Relaxed structures: P63/m Si3N4(10-10) on C2/m Gd3BiO3(100)

4 cells of Si3N4(10-10) on 2 of Gd3BiO3(100), with [1-210] along [010]; the film is strained by +3.6% and +1.6% in the plane and −1.9% along its normal. The learned potential PET-MAD placed the film on the substrate, for up to three pairs of terminations. DFT then relaxed up to 6 Å on each side of the interface, with the rest of the substrate held and the rest of the film rigid, and the same atoms of each slab alone.

The interface (16 Bi, 48 Gd, 96 N, 48 O and 72 Si atoms), relaxed in r2SCAN+rVV10:
280
Lattice="7.8693 0 0 0 11.7942 0 0 0 53.76" pbc="T T F"
O 3.933 2.961 6.548
O 7.868 2.961 6.548
Bi 1.965 8.061 6.763
Bi 5.899 8.061 6.763
Gd 3.932 5.14 7.172
Gd 7.867 5.14 7.172
Gd 3.93 10.626 7.228
Gd 7.865 10.626 7.228
Gd 1.966 2.316 7.355
Gd 5.901 2.316 7.355
O 1.965 11.754 7.504
O 5.9 11.754 7.504
O 1.966 4.477 7.876
O 5.9 4.477 7.876
O 3.933 5.829 9.273
O 7.868 5.829 9.273
O 3.934 10.346 9.429
O 7.869 10.346 9.429
Gd 3.931 7.993 9.581
Gd 7.866 7.993 9.581
Gd 1.964 11.494 9.916
Gd 5.899 11.494 9.916
Bi 0 2.198 10.042
Bi 3.935 2.198 10.042
Gd 1.966 5.072 10.063
Gd 5.9 5.072 10.063
O 1.966 7.558 10.646
O 5.901 7.558 10.646
O 1.967 11.376 12.113
O 5.902 11.376 12.113
Gd 1.967 2.103 12.788
Gd 5.902 2.103 12.788
Bi 0 4.946 12.771
Bi 3.935 4.946 12.771
Gd 1.967 7.511 12.879
Gd 5.902 7.511 12.879
O 0 8.603 13.242
O 3.935 8.603 13.242
Gd 0 10.92 13.154
Gd 3.935 10.92 13.154
O 0 1.306 13.577
O 3.935 1.306 13.577
O 1.967 2.689 14.982
O 5.902 2.689 14.982
O 1.967 7.186 15.317
O 5.902 7.186 15.317
Gd 1.967 4.869 15.406
Gd 5.902 4.869 15.406
Gd 0 8.278 15.68
Gd 3.935 8.278 15.68
Gd 0 1.891 15.771
Gd 3.935 1.891 15.771
Bi 1.967 10.843 15.788
Bi 5.902 10.843 15.788
O 0 4.413 16.447
O 3.935 4.413 16.447
O 0 8.219 17.906
O 3.935 8.219 17.906
Bi 1.967 1.788 18.564
Bi 5.902 1.788 18.564
Gd 0 10.74 18.581
Gd 3.935 10.74 18.581
Gd 0 4.353 18.672
Gd 3.935 4.353 18.672
Gd 1.967 7.762 18.947
Gd 5.902 7.762 18.947
O 1.967 5.445 19.036
O 5.902 5.445 19.036
O 1.967 9.942 19.37
O 5.902 9.942 19.37
O 0 11.325 20.775
O 3.935 11.325 20.775
O 0 4.028 21.11
O 3.935 4.028 21.11
Gd 0 1.711 21.199
Gd 3.935 1.711 21.199
Gd 1.967 5.12 21.473
Gd 5.902 5.12 21.473
Bi 0 7.685 21.581
Bi 3.935 7.685 21.581
Gd 1.967 10.528 21.564
Gd 5.902 10.528 21.564
O 1.967 1.255 22.239
O 5.902 1.255 22.239
O 1.939 5.126 23.723
O 5.941 5.132 23.669
O 7.839 2.384 24.216
Bi 7.842 10.312 24.237
Bi 3.987 10.367 24.395
Gd 1.818 1.217 24.453
Gd 5.992 1.199 24.494
Gd 1.967 7.441 24.513
Gd 5.942 7.599 24.53
Gd 3.976 4.47 24.553
O 3.897 2.189 24.657
Gd 7.802 4.564 24.735
O 3.997 6.665 25.134
O 7.843 6.758 25.368
O 1.669 0.759 26.734
O 2.143 7.941 26.769
Gd 1.898 10.269 26.804
O 6.058 0.584 26.944
O 5.782 8.1 26.942
Gd 3.892 1.311 27.002
Bi 5.753 4.154 27.203
Bi 2.145 4.234 27.282
Gd 3.998 6.897 27.298
Gd 7.825 7.332 27.634
O 0.144 9.517 27.612
Gd 6.084 10.279 27.928
Gd 7.631 1.764 28.104
O 3.646 10.739 28.179
Si 3.292 1.769 29.678
Si 3.212 4.639 29.738
Si 3.292 10.679 29.798
N 6.982 0.24 29.888
N 7.076 6.254 29.894
N 7.053 3.163 29.98
N 6.942 9.128 29.958
N 4.09 6.205 30.067
N 1.59 10.605 30.142
N 1.53 1.75 30.155
N 1.6 7.656 30.22
N 4.056 3.255 30.324
N 4.073 9.145 30.259
N 4.042 0.293 30.43
N 1.616 4.713 30.39
Si 3.281 7.666 30.401
Si 0.681 0.272 30.641
Si 0.638 9.174 30.6
Si 0.699 3.227 30.713
Si 0.678 6.141 30.691
Si 5.764 6.166 30.943
Si 5.697 3.232 31
Si 5.681 0.298 31.05
Si 5.705 9.136 31.084
N 5.688 4.737 31.933
N 5.542 7.62 31.947
N 5.714 1.771 31.981
N 5.696 10.6 32
N 0.616 0.273 32.381
N 0.627 3.223 32.442
N 0.598 6.192 32.421
N 0.618 9.129 32.359
Si 0.603 1.745 33.335
Si 0.61 4.703 33.345
Si 0.598 7.667 33.324
Si 0.606 10.599 33.315
Si 5.45 1.76 33.679
Si 5.448 4.707 33.655
Si 5.429 7.64 33.692
Si 5.451 10.607 33.705
N 4.577 0.283 34.112
N 4.572 3.237 34.086
N 4.568 6.17 34.103
N 4.572 9.123 34.102
N 2.103 7.653 34.24
N 2.099 10.593 34.248
N 2.098 1.745 34.264
N 2.1 4.706 34.267
N 7.052 7.667 34.348
N 7.061 1.744 34.366
N 7.055 4.711 34.358
N 7.072 10.597 34.361
Si 2.933 0.276 34.735
Si 2.933 3.225 34.735
Si 2.933 6.174 34.735
Si 2.933 9.122 34.735
Si 7.255 1.758 36.075
Si 7.255 4.707 36.075
Si 7.255 7.656 36.075
Si 7.255 10.604 36.075
N 3.127 0.28 36.457
N 3.127 3.228 36.457
N 3.127 6.177 36.457
N 3.127 9.126 36.457
N 0.222 0.285 36.56
N 0.222 3.233 36.56
N 0.222 6.182 36.56
N 0.222 9.13 36.56
N 5.612 1.752 36.702
N 5.612 4.701 36.702
N 5.612 7.649 36.702
N 5.612 10.598 36.702
Si 4.745 0.279 37.122
Si 4.745 3.227 37.122
Si 4.745 6.176 37.122
Si 4.745 9.124 37.122
Si 1.716 0.283 37.489
Si 1.716 3.232 37.489
Si 1.716 6.18 37.489
Si 1.716 9.129 37.489
N 1.709 1.758 38.419
N 1.709 4.707 38.419
N 1.709 7.655 38.419
N 1.709 10.604 38.419
N 4.549 0.277 38.845
N 4.549 3.226 38.845
N 4.549 6.174 38.845
N 4.549 9.123 38.845
Si 4.54 1.752 39.776
Si 4.54 4.701 39.776
Si 4.54 7.649 39.776
Si 4.54 10.598 39.776
Si 1.508 1.757 40.141
Si 1.508 4.705 40.141
Si 1.508 7.654 40.141
Si 1.508 10.603 40.141
N 0.639 0.284 40.556
N 0.639 3.233 40.556
N 0.639 6.181 40.556
N 0.639 9.13 40.556
N 6.035 1.751 40.702
N 6.035 4.699 40.702
N 6.035 7.648 40.702
N 6.035 10.597 40.702
N 3.127 1.758 40.805
N 3.127 4.707 40.805
N 3.127 7.655 40.805
N 3.127 10.604 40.805
Si 6.868 0.276 41.188
Si 6.868 3.225 41.188
Si 6.868 6.174 41.188
Si 6.868 9.122 41.188
Si 3.32 1.758 42.528
Si 3.32 4.707 42.528
Si 3.32 7.656 42.528
Si 3.32 10.604 42.528
N 7.062 0.281 42.917
N 7.062 3.23 42.917
N 7.062 6.178 42.917
N 7.062 9.127 42.917
N 4.142 0.284 43.019
N 4.142 3.232 43.019
N 4.142 6.181 43.019
N 4.142 9.129 43.019
N 1.675 1.757 43.135
N 1.675 4.706 43.135
N 1.675 7.654 43.135
N 1.675 10.603 43.135
Si 0.819 0.282 43.565
Si 0.819 3.231 43.565
Si 0.819 6.179 43.565
Si 0.819 9.128 43.565
Si 5.64 0.282 43.938
Si 5.64 3.231 43.938
Si 5.64 6.179 43.938
Si 5.64 9.128 43.938
N 5.605 1.756 44.864
N 5.605 4.705 44.864
N 5.605 7.653 44.864
N 5.605 10.602 44.864
N 0.713 0.282 45.298
N 0.713 3.231 45.298
N 0.713 6.18 45.298
N 0.713 9.128 45.298
Si 0.491 1.757 46.242
Si 0.491 4.705 46.242
Si 0.491 7.654 46.242
Si 0.491 10.602 46.242
Si 5.616 1.756 46.625
Si 5.616 4.705 46.625
Si 5.616 7.654 46.625
Si 5.616 10.602 46.625
Si 2.991 0.282 47.046
N 4.637 0.282 47.013
Si 2.991 3.231 47.046
N 4.637 3.231 47.013
Si 2.991 6.179 47.046
N 4.637 6.18 47.013
Si 2.991 9.128 47.046
N 4.637 9.128 47.013
N 2.172 1.757 47.073
N 2.172 4.705 47.073
N 2.172 7.654 47.073
N 2.172 10.603 47.073
N 7.107 1.761 47.286
N 7.107 4.709 47.286
N 7.107 7.658 47.286
N 7.107 10.606 47.286

The strained slab of P63/m Si3N4(10-10) alone (96 N and 72 Si atoms), relaxed in r2SCAN+rVV10:
168
Lattice="7.8693 0 0 0 11.7942 0 0 0 30.72" pbc="T T F"
N 7.049 0.26 6.7
N 7.05 3.209 6.7
N 7.05 6.157 6.7
N 7.05 9.106 6.7
N 4.119 0.261 6.864
N 4.119 3.209 6.865
N 4.119 6.158 6.864
N 4.119 9.106 6.864
N 1.651 1.735 7.003
Si 3.3 1.735 6.951
N 1.651 4.684 7.003
Si 3.3 4.684 6.952
N 1.651 7.632 7.003
Si 3.3 7.632 6.951
N 1.651 10.581 7.003
Si 3.3 10.581 6.951
Si 0.657 0.261 7.37
Si 0.658 3.209 7.37
Si 0.658 6.158 7.37
Si 0.658 9.106 7.37
Si 5.789 0.26 7.721
Si 5.79 3.208 7.721
Si 5.789 6.157 7.721
Si 5.79 9.106 7.721
N 5.53 1.734 8.674
N 5.529 4.683 8.673
N 5.53 7.631 8.673
N 5.529 10.58 8.673
N 0.641 0.261 9.134
N 0.641 3.209 9.134
N 0.641 6.158 9.134
N 0.641 9.107 9.134
Si 0.601 1.735 10.057
Si 0.601 4.684 10.057
Si 0.602 7.632 10.057
Si 0.601 10.581 10.057
Si 5.418 1.734 10.409
Si 5.418 4.683 10.408
Si 5.419 7.632 10.409
Si 5.419 10.58 10.408
N 4.556 0.26 10.837
N 4.556 3.209 10.837
N 4.556 6.157 10.837
N 4.556 9.105 10.837
N 2.091 1.734 10.989
N 2.091 4.682 10.988
N 2.091 7.631 10.988
N 2.091 10.579 10.988
N 7.042 1.737 11.075
N 7.042 4.686 11.075
N 7.042 7.634 11.075
N 7.042 10.583 11.075
Si 2.918 0.259 11.464
Si 2.918 3.207 11.464
Si 2.918 6.156 11.464
Si 2.918 9.104 11.464
Si 7.24 1.741 12.805
Si 7.24 4.689 12.805
Si 7.24 7.638 12.805
Si 7.24 10.586 12.805
N 3.112 0.262 13.187
N 3.112 3.211 13.187
N 3.112 6.159 13.187
N 3.112 9.108 13.187
N 0.207 0.267 13.289
N 0.207 3.216 13.289
N 0.207 6.164 13.289
N 0.207 9.113 13.289
N 5.597 1.735 13.432
N 5.597 4.683 13.432
N 5.597 7.632 13.432
N 5.597 10.58 13.432
Si 4.73 0.261 13.852
Si 4.73 3.21 13.852
Si 4.73 6.158 13.852
Si 4.73 9.107 13.852
Si 1.701 0.266 14.218
Si 1.701 3.214 14.218
Si 1.701 6.163 14.218
Si 1.701 9.111 14.218
N 1.694 1.74 15.148
N 1.694 4.689 15.148
N 1.694 7.638 15.148
N 1.694 10.586 15.148
N 4.534 0.26 15.574
N 4.534 3.208 15.574
N 4.534 6.157 15.574
N 4.534 9.105 15.574
Si 4.525 1.735 16.505
Si 4.525 4.683 16.505
Si 4.525 7.632 16.505
Si 4.525 10.58 16.505
Si 1.493 1.739 16.871
Si 1.493 4.688 16.871
Si 1.493 7.636 16.871
Si 1.493 10.585 16.871
N 0.624 0.266 17.285
N 0.624 3.215 17.285
N 0.624 6.163 17.285
N 0.624 9.112 17.285
N 6.019 1.733 17.431
N 6.019 4.682 17.431
N 6.019 7.63 17.431
N 6.019 10.579 17.431
N 3.112 1.74 17.534
N 3.112 4.689 17.534
N 3.112 7.637 17.534
N 3.112 10.586 17.534
Si 6.853 0.259 17.917
Si 6.853 3.207 17.917
Si 6.853 6.156 17.917
Si 6.853 9.104 17.917
Si 3.305 1.741 19.257
Si 3.305 4.689 19.257
Si 3.305 7.638 19.257
Si 3.305 10.586 19.257
N 7.047 0.264 19.646
N 7.047 3.212 19.646
N 7.047 6.161 19.646
N 7.047 9.109 19.646
N 4.127 0.266 19.748
N 4.127 3.215 19.748
N 4.127 6.163 19.748
N 4.127 9.112 19.748
N 1.66 1.74 19.864
N 1.66 4.688 19.864
N 1.66 7.637 19.864
N 1.66 10.585 19.864
Si 0.804 0.265 20.294
Si 0.804 3.213 20.294
Si 0.804 6.162 20.294
Si 0.804 9.11 20.294
Si 5.625 0.264 20.667
Si 5.625 3.213 20.667
Si 5.625 6.161 20.667
Si 5.625 9.11 20.667
N 5.59 1.739 21.593
N 5.59 4.687 21.593
N 5.59 7.636 21.593
N 5.59 10.584 21.593
N 0.698 0.265 22.028
N 0.698 3.213 22.028
N 0.698 6.162 22.028
N 0.698 9.111 22.028
Si 0.476 1.739 22.972
Si 0.476 4.687 22.972
Si 0.476 7.636 22.972
Si 0.476 10.585 22.972
Si 5.601 1.739 23.354
Si 5.601 4.687 23.354
Si 5.601 7.636 23.354
Si 5.601 10.585 23.354
N 4.622 0.265 23.743
N 4.622 3.213 23.743
N 4.622 6.162 23.743
N 4.622 9.11 23.743
Si 2.976 0.265 23.775
N 2.157 1.739 23.802
Si 2.976 3.213 23.775
N 2.157 4.688 23.802
Si 2.976 6.162 23.775
N 2.157 7.636 23.802
Si 2.976 9.11 23.775
N 2.157 10.585 23.802
N 7.092 1.743 24.015
N 7.092 4.691 24.015
N 7.092 7.64 24.015
N 7.092 10.589 24.015
